Relaxed structures: Li5BiO

Hydrostatic pressure was applied to Li5BiO. The atoms and the lattice relaxed at each pressure.

Li5BiO (F-43m), unstable to distortion according to a learned potential, relaxed in r2SCAN+D4 (VASP):
{"group": "F-43m", "cell": {"a": 7.865}, "sites": [["Bi", "4b", 0, 0, 0.5], ["Li", "4c", 0.25, 0.25, 0.25], ["Li", "16e", 0.1243, 0.1243, 0.8757], ["O", "4a", 0, 0, 0]]}

Li5BiO (F-43m), unstable to distortion according to a learned potential, relaxed in PBE+D3(BJ)+SOC (SIESTA):
{"group": "F-43m", "cell": {"a": 7.747}, "sites": [["Bi", "4b", 0, 0, 0.5], ["Li", "4c", 0.25, 0.25, 0.25], ["Li", "16e", 0.127, 0.127, 0.873], ["O", "4a", 0, 0, 0]]}

Li5BiO (F-43m), at 2 GPa, relaxed in PBEsol (VASP):
{"group": "F-43m", "cell": {"a": 7.626}, "sites": [["Bi", "4b", 0, 0, 0.5], ["Li", "4c", 0.25, 0.25, 0.25], ["Li", "16e", 0.1268, 0.1268, 0.8732], ["O", "4a", 0, 0, 0]]}

Li5BiO (F-43m), at 2 GPa, relaxed in r2SCAN+D4 (VASP):
{"group": "F-43m", "cell": {"a": 7.676}, "sites": [["Bi", "4b", 0, 0, 0.5], ["Li", "4c", 0.25, 0.25, 0.25], ["Li", "16e", 0.1261, 0.1261, 0.8739], ["O", "4a", 0, 0, 0]]}

Li5BiO (F-43m), at 2 GPa, relaxed in PBE+D3(BJ)+SOC (SIESTA):
{"group": "F-43m", "cell": {"a": 7.577}, "sites": [["Bi", "4b", 0, 0, 0.5], ["Li", "4c", 0.25, 0.25, 0.25], ["Li", "16e", 0.1284, 0.1284, 0.8716], ["O", "4a", 0, 0, 0]]}

Li5BiO (F-43m), at 4 GPa, relaxed in PBEsol (VASP):
{"group": "F-43m", "cell": {"a": 7.481}, "sites": [["Bi", "4b", 0, 0, 0.5], ["Li", "4c", 0.25, 0.25, 0.25], ["Li", "16e", 0.1282, 0.1282, 0.8718], ["O", "4a", 0, 0, 0]]}

Li5BiO (F-43m), at 4 GPa, relaxed in r2SCAN+D4 (VASP):
{"group": "F-43m", "cell": {"a": 7.53}, "sites": [["Bi", "4b", 0, 0, 0.5], ["Li", "4c", 0.25, 0.25, 0.25], ["Li", "16e", 0.1275, 0.1275, 0.8725], ["O", "4a", 0, 0, 0]]}

Li5BiO (F-43m), at 4 GPa, relaxed in PBE+D3(BJ)+SOC (SIESTA):
{"group": "F-43m", "cell": {"a": 7.443}, "sites": [["Bi", "4b", 0, 0, 0.5], ["Li", "4c", 0.25, 0.25, 0.25], ["Li", "16e", 0.1294, 0.1294, 0.8706], ["O", "4a", 0, 0, 0]]}

Li5BiO (F-43m), at 8 GPa, relaxed in PBEsol (VASP):
{"group": "F-43m", "cell": {"a": 7.265}, "sites": [["Bi", "4b", 0, 0, 0.5], ["Li", "4c", 0.25, 0.25, 0.25], ["Li", "16e", 0.1302, 0.1302, 0.8698], ["O", "4a", 0, 0, 0]]}

Li5BiO (F-43m), at 8 GPa, relaxed in r2SCAN+D4 (VASP):
{"group": "F-43m", "cell": {"a": 7.313}, "sites": [["Bi", "4b", 0, 0, 0.5], ["Li", "4c", 0.25, 0.25, 0.25], ["Li", "16e", 0.1295, 0.1295, 0.8705], ["O", "4a", 0, 0, 0]]}

Li5BiO (F-43m), at 8 GPa, relaxed in PBE+D3(BJ)+SOC (SIESTA):
{"group": "F-43m", "cell": {"a": 7.234}, "sites": [["Bi", "4b", 0, 0, 0.5], ["Li", "4c", 0.25, 0.25, 0.25], ["Li", "16e", 0.1311, 0.1311, 0.8689], ["O", "4a", 0, 0, 0]]}
